Relaxed structures from a DFT study of interstitial H near the interface of SiO2 on Si(110)

They can include metastable forms and reference structures, such as a clean host or a free molecule. Learned potentials proposed many of the starting structures, and made any amorphous part.

A periodic cell (H7O73Si152, net moment 1 μB), relaxed in r2SCAN:
232
Lattice="10.8886 0 0 0 11.5491 0 -0.1241 0.8352 31.0585" pbc="T T T"
H 9.482 4.674 0.025
Si 8.406 5.624 0.457
Si 1.512 0.309 0.617
Si 7.925 2.107 0.644
Si 1.518 4.084 0.556
Si 2.844 6.033 0.696
Si 1.429 7.892 0.678
Si 2.732 9.854 0.71
Si 6.636 0.15 0.817
Si 2.912 2.192 0.788
Si 6.731 7.963 0.833
Si 8.099 9.868 0.779
Si 6.681 4.093 0.859
Si 9.504 2.204 2.444
Si 0.014 0.298 2.49
Si 0.021 4.129 2.458
Si 9.515 6.074 2.525
Si 0.005 7.969 2.569
Si 9.541 9.908 2.621
Si 4.069 6.029 2.701
Si 4.009 9.859 2.69
Si 5.361 0.225 2.754
Si 4.077 2.195 2.794
Si 5.414 4.121 2.787
Si 5.408 7.959 2.752
Si 1.304 0.272 4.499
Si 8.187 2.192 4.456
Si 1.296 4.113 4.48
Si 8.183 6.054 4.499
Si 1.308 7.961 4.544
Si 6.821 0.266 4.576
Si 2.651 2.194 4.618
Si 6.842 4.122 4.608
Si 2.656 6.036 4.563
Si 6.821 7.973 4.604
Si 2.652 9.886 4.582
Si 8.182 9.897 4.558
Si 9.504 2.192 6.421
Si 10.855 4.121 6.43
Si 9.503 6.048 6.45
Si -0.026 0.27 6.451
Si 5.429 0.274 6.481
Si 4.061 2.199 6.5
Si 5.434 4.121 6.495
Si 4.06 6.041 6.464
Si 5.42 7.973 6.495
Si 10.859 7.967 6.48
Si 4.056 9.901 6.48
Si 9.51 9.895 6.491
Si 1.343 0.274 8.38
Si 6.777 0.274 8.405
Si 2.702 2.201 8.412
Si 8.139 2.198 8.355
Si 1.338 4.123 8.36
Si 6.779 4.122 8.416
Si 2.705 6.046 8.389
Si 8.134 6.051 8.374
Si 1.348 7.972 8.396
Si 6.772 7.973 8.421
Si 2.705 9.9 8.411
Si 8.135 9.897 8.402
Si 4.055 2.2 10.335
Si 9.503 2.199 10.278
Si -0.029 4.129 10.283
Si 5.417 4.125 10.335
Si 4.059 6.051 10.317
Si 9.501 6.056 10.29
Si -0.017 7.975 10.322
Si 4.057 9.899 10.345
Si 9.508 9.896 10.314
Si -0.024 11.823 10.304
Si 5.416 11.824 10.327
Si 5.419 7.978 10.351
Si 2.677 2.201 12.241
Si 8.139 2.199 12.201
Si 1.328 4.136 12.211
Si 6.785 4.13 12.247
Si 2.696 6.057 12.233
Si 8.143 6.059 12.215
Si 8.156 9.9 12.239
Si 1.327 11.819 12.24
Si 6.786 11.815 12.237
Si 1.333 7.98 12.264
Si 6.783 7.988 12.279
Si 2.696 9.903 12.275
Si 4.065 2.188 14.135
Si 9.516 2.197 14.102
Si -0.031 4.129 14.132
Si 4.08 6.074 14.138
Si 9.496 6.065 14.133
Si 5.407 4.118 14.161
Si -0.024 7.981 14.199
Si 5.413 8 14.213
Si 4.034 9.909 14.228
Si 9.495 9.896 14.177
Si -0.026 11.821 14.17
Si 5.415 11.827 14.152
Si 8.203 2.206 16.032
Si 1.453 4.112 15.963
Si 2.71 6.071 16.033
Si 8.067 6.059 15.997
Si 2.765 2.17 16.077
Si 6.777 4.101 16.07
Si 8.074 9.912 16.06
Si 1.317 11.855 16.113
Si 6.778 11.861 16.063
Si 1.298 7.974 16.166
Si 6.7 7.996 16.197
Si 2.666 9.906 16.183
Si 9.494 5.948 17.816
Si 9.625 2.335 17.932
Si 0.164 4.199 17.861
Si 4.112 2.19 18.024
Si 5.446 4.12 18.027
Si 4.02 5.995 17.972
Si 10.677 7.969 18.015
Si 9.411 9.967 17.963
Si -0.057 11.828 18.049
Si 5.452 11.808 18.008
Si 5.274 7.95 18.16
Si 3.984 9.987 18.17
O 8.573 2.768 19.132
O 8.582 5.525 19.134
H 3.206 2.193 19.212
O 0.988 4.344 19.299
O 3.072 5.968 19.317
O 6.429 11.723 19.334
O 6.36 4.146 19.411
O 8.525 10.091 19.357
O 0.85 11.617 19.41
O 6.077 7.679 19.594
O 3.123 10.3 19.556
Si 7.948 4.148 19.716
Si 1.888 5.343 20.212
Si 0.27 7.933 20.302
Si 7.428 10.856 20.259
Si 1.758 10.672 20.367
O 1.014 6.569 20.799
O 1.054 9.275 20.768
H 9.831 7.963 20.943
Si 6.092 8.198 21.12
O 6.647 9.718 21.105
O 8.304 4.126 21.267
O 8.094 11.894 21.302
O 2.498 4.521 21.448
O 1.945 11.476 21.746
O 4.611 8.239 21.791
O 6.967 7.215 22.085
O 4.957 3.996 22.345
O 3.102 2.112 22.365
Si 3.362 3.701 22.51
Si 8.741 4.618 22.722
Si 7.707 0.85 22.79
O 6.614 2.031 22.779
O 9.191 6.183 22.779
Si 2.086 0.997 22.947
O 9.982 3.747 23.251
Si 8.098 7.285 23.261
O 0.717 1.714 23.436
Si 6.091 3.436 23.372
Si 4.434 8.354 23.399
O 8.408 8.88 23.434
O 9.039 1.301 23.557
O 7.378 4.395 23.592
O 7.022 11.185 23.577
O 3.189 9.29 23.781
Si 10.216 2.314 23.972
O 2.939 4.073 24.039
O 4.114 6.875 24
O 5.81 8.945 24.034
Si 7.223 9.727 24.193
O 2.692 11.796 24.252
H 0.358 9.244 24.637
O 0.778 10.106 24.632
O 5.351 3.301 24.817
O 7.824 6.853 24.817
Si 2.379 10.29 24.767
Si 3.896 3.811 25.329
Si 3.585 6.705 25.527
O 10.115 2.555 25.58
O 1.977 6.957 25.606
O 7.594 9.927 25.754
O 10.265 7.197 25.944
O 9.081 4.912 26.145
O 3.982 5.242 26.095
Si 8.789 6.502 26.072
H 6.673 0.707 26.3
O 3.268 2.671 26.268
O 2.86 10.061 26.303
O 4.323 7.86 26.369
Si 0.8 7.037 26.711
Si 9.468 3.462 26.754
Si 6.774 10.883 26.793
O 5.315 10.259 26.992
Si 4.052 9.288 27.079
O 8.123 2.846 27.429
O 8.047 7.068 27.388
O 1.4 1.289 27.572
Si 2.675 2.269 27.703
O 0.877 5.746 27.651
O 1.052 8.29 27.688
O 10.494 3.576 28.006
O 7.5 10.859 28.237
O 9.888 12.019 28.345
O 2.207 3.624 28.462
O 9.718 9.415 28.468
O 3.784 1.494 28.595
Si 0.826 4.451 28.593
O 3.826 8.91 28.644
Si 7.319 6.603 28.744
O 5.76 7.046 28.749
Si 0.565 12.114 28.748
Si 7.469 3.395 28.808
O 7.47 5.004 28.805
O 5.932 2.919 28.885
Si 0.386 9.17 28.85
O 1.137 10.605 28.93
Si 8.961 10.789 28.872
Si 4.704 7.935 29.602
Si 4.819 2.077 29.69
O 8.046 7.259 30.05
O 8.306 2.883 30.111
O 0.625 4.853 30.142
O 0.7 1.329 30.173
O 0.474 8.496 30.316
O 3.695 6.968 30.416
O 5.546 0.893 30.52
O 8.895 10.857 30.483
O 5.562 8.85 30.625
H 3.56 10.679 30.633
O 3.995 3.023 30.71
H 5.608 5.039 30.781

A periodic cell (H7O73Si152, charge -1), relaxed in r2SCAN:
232
Lattice="10.8886 0 0 0 11.5491 0 -0.1241 0.8352 31.0585" pbc="T T T"
H 0.102 5.427 0.285
Si 1.225 4.37 0.487
Si 1.544 0.423 0.613
Si 7.957 2.195 0.655
Si 2.805 2.42 0.747
Si 2.865 6.072 0.724
Si 8.005 6.114 0.663
Si 1.493 7.961 0.673
Si 2.734 9.953 0.724
Si 8.064 9.971 0.805
Si 6.627 0.269 0.861
Si 6.705 4.171 0.867
Si 6.708 8.057 0.873
Si 0.027 0.322 2.478
Si 9.524 2.228 2.476
Si 9.546 6.046 2.485
Si 0.008 7.978 2.535
Si 0.052 4.13 2.564
Si 9.552 9.934 2.616
Si 4.024 2.257 2.745
Si 4.09 6.065 2.715
Si 4.011 9.921 2.703
Si 5.337 0.304 2.784
Si 5.413 4.141 2.795
Si 5.393 8.024 2.792
Si 1.305 0.305 4.499
Si 8.187 2.214 4.469
Si 8.196 6.076 4.47
Si 1.306 7.982 4.524
Si 6.817 0.296 4.59
Si 2.661 2.222 4.622
Si 1.3 4.128 4.562
Si 6.85 4.147 4.608
Si 2.661 6.056 4.57
Si 6.836 8 4.616
Si 2.643 9.917 4.584
Si 8.189 9.928 4.554
Si 9.508 2.211 6.433
Si 9.502 6.067 6.441
Si -0.022 0.292 6.452
Si 5.431 0.285 6.493
Si 4.07 2.212 6.498
Si 5.438 4.138 6.492
Si 10.856 4.142 6.483
Si 4.063 6.06 6.468
Si -0.026 7.984 6.468
Si 5.427 7.989 6.502
Si 4.055 9.913 6.479
Si 9.516 9.916 6.487
Si 1.348 0.285 8.379
Si 6.78 0.279 8.412
Si 2.707 2.211 8.411
Si 8.139 2.206 8.36
Si 1.341 4.134 8.395
Si 6.781 4.133 8.414
Si 2.709 6.056 8.393
Si 8.136 6.063 8.367
Si 1.348 7.98 8.388
Si 6.775 7.984 8.428
Si 2.707 9.907 8.41
Si 8.141 9.905 8.4
Si -0.02 0.276 10.303
Si 4.057 2.203 10.334
Si 9.505 2.2 10.281
Si -0.027 4.131 10.306
Si 5.42 4.128 10.333
Si 4.062 6.055 10.319
Si 9.502 6.057 10.285
Si -0.014 7.976 10.317
Si 4.058 9.901 10.345
Si 9.514 9.898 10.31
Si 5.417 11.825 10.33
Si 5.422 7.981 10.357
Si 2.681 2.197 12.242
Si 8.141 2.193 12.202
Si 1.331 4.131 12.226
Si 6.787 4.124 12.245
Si 2.7 6.052 12.234
Si 8.144 6.054 12.208
Si 8.159 9.895 12.233
Si 1.33 11.815 12.24
Si 6.788 11.809 12.236
Si 1.337 7.975 12.258
Si 6.785 7.984 12.283
Si 2.698 9.899 12.274
Si 4.067 2.176 14.136
Si 9.518 2.187 14.102
Si -0.029 4.118 14.141
Si 4.084 6.063 14.137
Si 9.499 6.056 14.122
Si 5.418 11.816 14.15
Si 5.411 4.106 14.16
Si -0.02 7.971 14.191
Si 5.416 7.991 14.217
Si 4.035 9.9 14.227
Si 9.499 9.886 14.166
Si -0.023 11.811 14.169
Si 8.205 2.19 16.03
Si 1.456 4.096 15.969
Si 8.072 6.047 15.982
Si 2.713 6.055 16.028
Si 8.079 9.895 16.047
Si 2.766 2.153 16.079
Si 6.783 4.088 16.067
Si 1.314 11.838 16.118
Si 6.782 11.843 16.058
Si 1.303 7.958 16.155
Si 6.704 7.981 16.2
Si 2.666 9.89 16.179
Si 9.503 5.932 17.795
Si 9.624 2.316 17.93
Si 0.168 4.178 17.863
Si 9.414 9.934 17.948
Si 4.119 2.17 18.021
Si 5.451 4.103 18.022
Si 4.02 5.973 17.966
Si 10.692 7.946 18.006
Si 5.449 11.781 17.995
Si -0.063 11.805 18.053
Si 5.279 7.922 18.166
Si 3.983 9.96 18.164
O 8.569 2.76 19.125
O 8.569 5.522 19.1
H 3.22 2.175 19.215
O 0.983 4.319 19.307
O 3.075 5.935 19.314
O 8.497 10.011 19.324
O 6.422 11.679 19.322
O 6.359 4.135 19.41
O 0.849 11.593 19.411
O 6.063 7.628 19.607
O 3.125 10.277 19.552
Si 7.951 4.147 19.699
Si 1.894 5.313 20.214
Si 7.417 10.793 20.231
Si 0.279 7.905 20.296
Si 1.761 10.648 20.364
O 1.024 6.544 20.8
O 1.057 9.25 20.762
H 9.838 7.931 20.932
Si 6.086 8.15 21.133
O 6.629 9.674 21.094
O 8.336 4.151 21.241
O 8.115 11.827 21.253
O 2.507 4.487 21.447
O 1.952 11.45 21.741
O 4.609 8.184 21.81
O 6.974 7.18 22.1
O 4.981 3.966 22.302
O 3.131 2.075 22.353
Si 3.389 3.666 22.497
Si 7.731 0.811 22.73
O 6.667 2.019 22.689
Si 8.771 4.614 22.704
O 9.21 6.178 22.799
Si 2.111 0.966 22.945
O 10.008 3.72 23.203
Si 6.131 3.405 23.314
Si 8.103 7.269 23.282
O 0.751 1.698 23.435
Si 4.43 8.314 23.419
O 8.398 8.868 23.427
O 9.085 1.249 23.456
O 7.021 11.175 23.538
O 7.404 4.376 23.558
O 3.174 9.242 23.778
Si 10.224 2.28 23.923
O 2.991 4.033 24.029
O 4.12 6.838 24.027
O 5.802 8.938 24.039
Si 7.218 9.724 24.183
O 2.717 11.752 24.239
O 0.794 10.098 24.67
O 5.411 3.237 24.758
O 7.83 6.849 24.839
Si 2.399 10.255 24.783
H 0.336 9.275 24.858
Si 3.967 3.74 25.304
O 10.035 2.499 25.516
Si 3.619 6.63 25.564
O 2.01 6.834 25.688
O 7.608 9.948 25.733
O 10.295 7.155 25.903
O 9.06 4.878 26.111
O 4.066 5.162 26.083
Si 8.813 6.477 26.083
O 3.381 2.551 26.204
O 2.918 10.011 26.299
H 6.605 12.235 26.28
O 4.358 7.79 26.397
Si 9.431 3.414 26.708
Si 0.795 7.012 26.745
Si 6.78 10.877 26.794
O 5.361 10.18 27.024
Si 4.087 9.225 27.101
O 8.102 2.808 27.419
O 8.14 7.059 27.427
O 1.418 1.307 27.52
Si 2.709 2.264 27.638
O 1.038 8.333 27.628
O 0.75 5.802 27.781
O 10.524 3.499 27.882
O 2.249 3.7 28.214
O 7.535 10.904 28.216
O 9.914 12.053 28.352
Si 0.816 4.38 28.531
O 9.738 9.456 28.507
O 3.76 1.525 28.623
O 7.448 4.979 28.727
O 3.841 8.853 28.656
Si 0.602 12.148 28.724
Si 7.452 3.379 28.797
Si 7.435 6.577 28.801
Si 0.423 9.213 28.828
O 5.911 2.926 28.884
O 5.911 7.133 28.87
O 1.182 10.641 28.851
Si 8.98 10.837 28.892
Si 4.764 2.16 29.725
Si 4.764 7.969 29.668
O 0.752 1.353 30.143
O 8.302 2.913 30.107
O 0.619 4.494 30.097
O 8.3 7.043 30.098
O 0.578 8.569 30.289
O 3.786 6.969 30.478
O 8.858 10.92 30.494
O 5.489 1.008 30.6
O 3.914 3.156 30.665
O 5.531 8.991 30.655
H 3.567 10.76 30.651
H 5.626 5.049 30.79

A periodic cell (H7O73Si152, charge -1), relaxed in r2SCAN:
232
Lattice="10.8886 0 0 0 11.5491 0 -0.1241 0.8352 31.0585" pbc="T T T"
Si 1.461 4.068 0.636
Si 1.567 0.315 0.694
Si 7.967 2.207 0.705
Si 8.343 6.016 0.71
Si 1.419 7.89 0.725
Si 6.676 0.237 0.846
Si 2.794 6.009 0.754
Si 6.828 7.823 0.817
Si 2.756 9.84 0.78
Si 8.028 9.87 0.769
Si 2.924 2.23 0.869
Si 6.832 4.254 0.946
Si 0.018 0.27 2.529
Si 9.529 2.189 2.503
Si 0.009 4.12 2.545
Si 10.858 7.939 2.606
Si 9.515 9.887 2.609
Si 4.104 6.029 2.716
Si 9.5 6.027 2.69
Si 5.468 7.956 2.727
Si 4.056 9.842 2.739
Si 5.371 0.239 2.774
Si 5.456 4.122 2.805
Si 4.106 2.213 2.859
Si 1.314 0.258 4.534
Si 8.188 2.183 4.495
Si 1.318 4.111 4.529
Si 6.829 0.255 4.599
Si 2.674 6.04 4.572
Si 8.214 6.035 4.643
Si 6.835 7.948 4.623
Si 1.316 7.964 4.555
Si 2.67 9.882 4.612
Si 8.183 9.881 4.57
Si 2.655 2.186 4.66
Si 6.85 4.12 4.655
Si 9.514 2.183 6.448
Si -0.024 0.257 6.476
Si 5.435 0.262 6.503
Si 4.067 2.184 6.535
Si -0.024 4.115 6.473
Si 5.434 4.108 6.525
Si 4.066 6.035 6.48
Si -0.018 7.958 6.503
Si 5.431 7.962 6.51
Si 4.066 9.888 6.51
Si 9.514 9.881 6.502
Si 9.517 6.039 6.566
Si 1.345 0.261 8.401
Si 6.783 0.262 8.422
Si 2.704 2.186 8.441
Si 8.141 2.189 8.371
Si 1.345 4.111 8.391
Si 6.78 4.111 8.445
Si 2.707 6.037 8.402
Si 1.352 7.963 8.417
Si 6.776 7.96 8.441
Si 2.709 9.889 8.434
Si 8.138 9.883 8.413
Si 8.137 6.038 8.456
Si 9.503 2.188 10.287
Si -0.029 4.119 10.306
Si 4.059 6.041 10.327
Si -0.018 7.963 10.341
Si 9.508 9.883 10.325
Si -0.027 11.81 10.318
Si 5.416 11.811 10.338
Si 4.055 2.186 10.358
Si 5.413 4.114 10.356
Si 9.502 6.044 10.353
Si 5.418 7.967 10.362
Si 4.057 9.888 10.364
Si 8.13 2.187 12.197
Si 1.326 4.124 12.228
Si 2.692 6.045 12.237
Si 8.151 9.887 12.246
Si 6.782 11.802 12.242
Si 2.672 2.188 12.257
Si 6.779 4.118 12.265
Si 8.138 6.047 12.261
Si 1.329 7.968 12.278
Si 6.779 7.976 12.287
Si 2.691 9.891 12.287
Si 1.323 11.806 12.251
Si 4.057 2.174 14.147
Si 9.51 2.186 14.083
Si -0.042 4.117 14.14
Si 4.072 6.06 14.139
Si 5.399 4.104 14.174
Si 9.487 6.053 14.173
Si -0.033 7.969 14.209
Si 5.404 7.988 14.209
Si 4.026 9.897 14.234
Si 9.489 9.884 14.18
Si -0.037 11.81 14.172
Si 5.407 11.814 14.151
Si 8.2 2.193 16.001
Si 1.435 4.094 15.969
Si 8.051 6.044 16.032
Si 2.689 6.053 16.02
Si 2.751 2.158 16.083
Si 6.767 4.084 16.081
Si 8.066 9.904 16.059
Si 1.303 11.843 16.113
Si 6.772 11.853 16.053
Si 1.283 7.961 16.171
Si 6.691 7.989 16.183
Si 2.646 9.899 16.178
Si 9.619 2.303 17.893
Si 0.153 4.178 17.869
Si 9.472 5.917 17.852
Si 4 5.992 17.948
Si 4.093 2.187 18.026
Si 5.428 4.114 18.034
Si 10.654 7.949 18.014
Si 9.398 9.953 17.964
Si -0.06 11.806 18.049
Si 5.44 11.814 17.986
Si 5.235 7.959 18.102
Si 3.966 9.998 18.148
O 8.493 2.708 19.031
H 3.198 2.173 19.222
O 8.588 5.465 19.183
O 0.984 4.327 19.305
O 3.043 5.991 19.289
O 6.419 11.737 19.31
O 6.335 4.137 19.426
O 8.506 10.083 19.354
O 0.843 11.609 19.419
O 6.028 7.692 19.535
O 3.127 10.305 19.552
Si 7.929 4.072 19.698
Si 1.879 5.349 20.197
Si 7.4 10.858 20.237
Si 0.265 7.931 20.289
Si 1.762 10.663 20.365
O 0.994 6.563 20.791
O 1.068 9.259 20.755
H 9.829 7.994 20.934
Si 6.069 8.195 21.059
O 6.585 9.728 21.059
O 8.336 3.907 21.231
O 8.063 11.889 21.289
O 2.521 4.554 21.43
O 4.623 8.19 21.803
O 1.945 11.44 21.76
O 7.025 7.194 21.909
O 3.041 2.119 22.286
O 4.96 3.942 22.316
Si 3.358 3.69 22.476
O 9.238 6.079 22.507
Si 8.764 4.523 22.644
Si 7.682 0.791 22.797
O 6.57 1.954 22.844
Si 2.084 0.99 22.935
Si 8.209 7.238 23.018
O 9.982 3.684 23.272
O 8.482 8.836 23.274
Si 6.09 3.403 23.36
Si 4.471 8.319 23.416
O 0.699 1.649 23.455
O 7.391 4.353 23.509
O 7.027 11.078 23.534
O 9.019 1.24 23.557
O 3.328 9.366 23.83
Si 10.197 2.245 23.995
O 2.94 4.043 24.006
O 4.001 6.874 23.995
O 5.91 8.787 24.016
Si 7.305 9.616 24.124
O 2.775 11.859 24.236
O 7.968 6.747 24.534
O 0.912 10.152 24.686
O 5.362 3.348 24.814
H 0.506 9.288 24.773
Si 2.512 10.367 24.811
Si 3.889 3.82 25.31
Si 3.457 6.691 25.518
O 10.079 2.446 25.606
O 1.835 6.883 25.607
O 7.715 9.831 25.676
Si 8.721 6.384 25.904
O 9.177 4.839 25.998
O 3.911 5.245 26.076
O 10.124 7.215 26.102
H 6.592 12.088 26.122
O 3.277 2.689 26.26
O 3.017 10.194 26.346
O 4.176 7.84 26.366
Si 6.857 10.773 26.711
Si 9.489 3.438 26.751
Si 0.714 7.063 26.77
O 7.55 6.759 26.923
O 5.494 10.009 27.04
Si 4.09 9.258 27.129
O 8.127 2.956 27.492
O 1.47 1.369 27.629
O 1.07 8.396 27.606
Si 2.724 2.374 27.734
O 0.801 5.872 27.827
O 10.547 3.599 27.963
O 7.631 10.961 28.107
O 2.233 3.747 28.442
O 9.977 12.097 28.394
Si 7.13 6.641 28.468
O 9.806 9.501 28.498
O 3.871 1.654 28.613
Si 0.812 4.495 28.653
O 5.548 6.835 28.728
O 3.826 8.891 28.683
Si 0.494 9.243 28.848
Si 0.652 12.182 28.802
Si 7.532 3.551 28.893
O 7.635 5.165 28.902
H 8.694 8.213 28.929
O 1.235 10.672 28.927
Si 9.016 10.886 28.882
O 5.971 3.142 28.983
O 7.818 7.899 29.199
Si 4.637 7.833 29.639
Si 4.866 2.244 29.746
O 0.779 1.363 30.235
O 8.367 2.981 30.166
O 0.564 4.775 30.219
O 0.582 8.529 30.283
O 3.548 6.923 30.41
O 5.591 1.036 30.535
O 8.847 10.913 30.473
O 5.548 8.653 30.674
H 3.583 10.656 30.697
O 3.982 3.131 30.764
H 5.739 5.157 30.877

A periodic cell (H7O73Si152, charge -1), relaxed in r2SCAN:
232
Lattice="10.8886 0 0 0 11.5491 0 -0.1241 0.8352 31.0585" pbc="T T T"
Si 1.468 4.055 0.631
Si 1.41 7.892 0.65
Si 1.587 0.32 0.699
Si 7.962 2.177 0.696
Si 2.788 6.007 0.742
Si 6.662 0.216 0.846
Si 8.25 6.018 0.813
Si 2.755 9.836 0.761
Si 8.033 9.866 0.76
Si 2.942 2.23 0.875
Si 6.799 4.21 0.932
Si 6.795 7.853 0.863
Si 0.025 0.271 2.526
Si 9.524 2.181 2.499
Si 0.016 4.106 2.543
Si 10.876 7.947 2.569
Si 9.523 9.89 2.594
Si 4.076 6.027 2.721
Si 9.532 6.029 2.701
Si 5.424 7.963 2.749
Si 4.027 9.848 2.742
Si 5.365 0.23 2.777
Si 5.442 4.122 2.805
Si 4.107 2.208 2.868
Si 1.304 0.259 4.539
Si 8.182 2.179 4.489
Si 1.314 4.104 4.534
Si 1.31 7.963 4.541
Si 6.826 0.248 4.596
Si 6.847 4.119 4.646
Si 2.663 6.036 4.581
Si 8.211 6.035 4.633
Si 6.83 7.948 4.617
Si 2.655 9.884 4.617
Si 8.185 9.877 4.556
Si 2.652 2.181 4.665
Si 9.504 2.181 6.446
Si 5.433 0.258 6.5
Si 10.855 0.257 6.477
Si 4.067 2.181 6.535
Si 5.432 4.107 6.521
Si 10.857 4.111 6.472
Si 4.063 6.033 6.481
Si -0.023 7.957 6.492
Si 5.429 7.96 6.508
Si 4.062 9.885 6.507
Si 9.508 9.879 6.495
Si 9.512 6.038 6.559
Si 1.341 0.259 8.399
Si 6.778 0.259 8.42
Si 2.701 2.184 8.439
Si 8.134 2.187 8.37
Si 1.342 4.108 8.388
Si 6.775 4.11 8.442
Si 2.703 6.035 8.4
Si 8.132 6.038 8.448
Si 1.348 7.962 8.408
Si 6.771 7.96 8.44
Si 2.705 9.887 8.431
Si 8.134 9.881 8.409
Si 9.499 2.186 10.283
Si -0.033 4.116 10.303
Si 4.054 6.04 10.325
Si 9.498 6.042 10.345
Si -0.021 7.961 10.333
Si 9.504 9.881 10.32
Si -0.031 11.808 10.316
Si 5.411 11.809 10.335
Si 4.051 2.184 10.356
Si 5.407 4.112 10.352
Si 5.413 7.965 10.361
Si 4.052 9.886 10.361
Si 8.125 2.185 12.192
Si 1.322 4.122 12.224
Si 2.688 6.043 12.234
Si 8.147 9.885 12.241
Si 1.319 11.804 12.25
Si 6.778 11.799 12.238
Si 2.667 2.186 12.254
Si 6.775 4.116 12.261
Si 8.133 6.045 12.254
Si 1.325 7.966 12.271
Si 6.774 7.974 12.285
Si 2.686 9.889 12.284
Si 4.053 2.172 14.144
Si 9.505 2.183 14.077
Si -0.047 4.114 14.134
Si 4.069 6.058 14.135
Si 5.402 11.811 14.146
Si 5.395 4.101 14.17
Si 9.482 6.051 14.165
Si -0.038 7.967 14.203
Si 5.401 7.986 14.209
Si 4.021 9.895 14.231
Si 9.484 9.882 14.175
Si -0.042 11.808 14.17
Si 8.196 2.19 15.995
Si 1.429 4.091 15.963
Si 8.047 6.041 16.023
Si 2.683 6.05 16.012
Si 6.769 11.85 16.047
Si 2.745 2.156 16.078
Si 6.762 4.082 16.078
Si 8.063 9.902 16.053
Si 1.297 11.841 16.112
Si 1.278 7.958 16.165
Si 6.688 7.987 16.184
Si 2.64 9.897 16.173
Si 9.468 5.913 17.844
Si 9.614 2.299 17.888
Si 0.148 4.173 17.866
Si 3.991 5.992 17.94
Si 4.088 2.185 18.021
Si 5.421 4.114 18.031
Si 10.649 7.944 18.008
Si 9.396 9.948 17.959
Si 5.438 11.814 17.98
Si 5.224 7.959 18.101
Si 3.962 9.999 18.142
Si -0.062 11.803 18.053
O 8.478 2.706 19.014
H 3.193 2.17 19.216
O 8.576 5.464 19.17
O 0.984 4.318 19.299
O 3.03 5.996 19.276
O 8.497 10.072 19.343
O 6.421 11.738 19.299
O 6.327 4.137 19.421
O 0.842 11.609 19.422
O 5.992 7.689 19.544
O 3.126 10.307 19.546
Si 7.921 4.069 19.69
Si 1.873 5.348 20.19
Si 7.397 10.855 20.229
Si 0.256 7.926 20.284
Si 1.761 10.656 20.365
O 1.068 9.249 20.739
O 0.978 6.555 20.781
H 9.818 7.997 20.922
O 6.573 9.73 21.046
Si 6.051 8.2 21.067
O 8.342 3.899 21.216
O 8.07 11.884 21.276
O 2.527 4.562 21.422
O 4.615 8.213 21.828
O 1.946 11.416 21.769
O 7.014 7.192 21.899
O 3.03 2.115 22.236
O 4.961 3.934 22.301
Si 3.36 3.68 22.457
O 9.233 6.075 22.483
Si 8.768 4.519 22.631
Si 7.687 0.785 22.784
O 6.576 1.95 22.822
Si 2.098 0.988 22.922
Si 8.21 7.24 22.998
O 8.473 8.84 23.239
Si 6.094 3.397 23.344
O 9.986 3.676 23.254
O 0.706 1.633 23.442
Si 4.465 8.339 23.443
O 9.022 1.234 23.547
O 7.391 4.349 23.49
O 7.024 11.074 23.514
O 3.356 9.415 23.873
Si 10.205 2.238 23.98
O 2.94 4.007 23.991
O 3.956 6.897 23.999
O 5.915 8.783 24.041
Si 7.314 9.615 24.112
O 2.821 11.893 24.221
O 7.968 6.756 24.51
O 5.367 3.335 24.798
O 1.019 10.146 24.931
Si 2.612 10.431 24.894
Si 3.894 3.804 25.295
Si 3.39 6.666 25.508
O 10.101 2.438 25.592
O 1.766 6.788 25.601
H 0.653 9.756 25.729
O 7.75 9.848 25.654
O 9.126 4.804 25.95
Si 8.667 6.355 25.898
O 3.903 5.232 26.049
H 6.302 11.91 26.1
O 10.061 7.172 26.161
O 3.295 2.681 26.264
O 4.053 7.815 26.392
O 3.24 10.309 26.394
Si 9.489 3.432 26.725
Si 6.832 10.691 26.721
Si 0.671 7.067 26.77
O 7.428 6.653 26.864
Si 4.14 9.207 27.184
O 5.654 9.714 27.191
O 8.153 2.903 27.482
O 1.055 8.468 27.502
O 1.446 1.413 27.622
Si 2.713 2.398 27.732
O 10.552 3.665 27.922
O 0.814 5.964 27.923
O 7.648 11.092 28.044
O 2.233 3.786 28.423
Si 7.176 6.58 28.448
O 9.838 9.62 28.371
O 9.969 12.184 28.462
O 3.832 1.655 28.631
Si 0.811 4.533 28.652
O 3.798 8.85 28.728
O 5.608 6.854 28.753
Si 0.474 9.292 28.776
Si 9.014 10.925 28.845
Si 0.655 12.216 28.81
Si 7.543 3.485 28.878
O 7.63 5.093 28.902
O 1.254 10.708 28.901
O 5.982 3.073 28.969
O 8.136 7.719 29.047
Si 4.857 2.218 29.746
Si 4.675 7.822 29.658
H 8.522 7.514 29.938
O 0.821 1.392 30.243
O 8.369 2.927 30.166
O 0.551 4.741 30.231
O 0.566 8.555 30.21
O 8.806 10.86 30.437
O 5.562 1.004 30.547
O 3.627 6.888 30.458
O 5.593 8.685 30.656
H 3.603 10.667 30.698
O 4.003 3.131 30.772
H 5.724 5.134 30.854
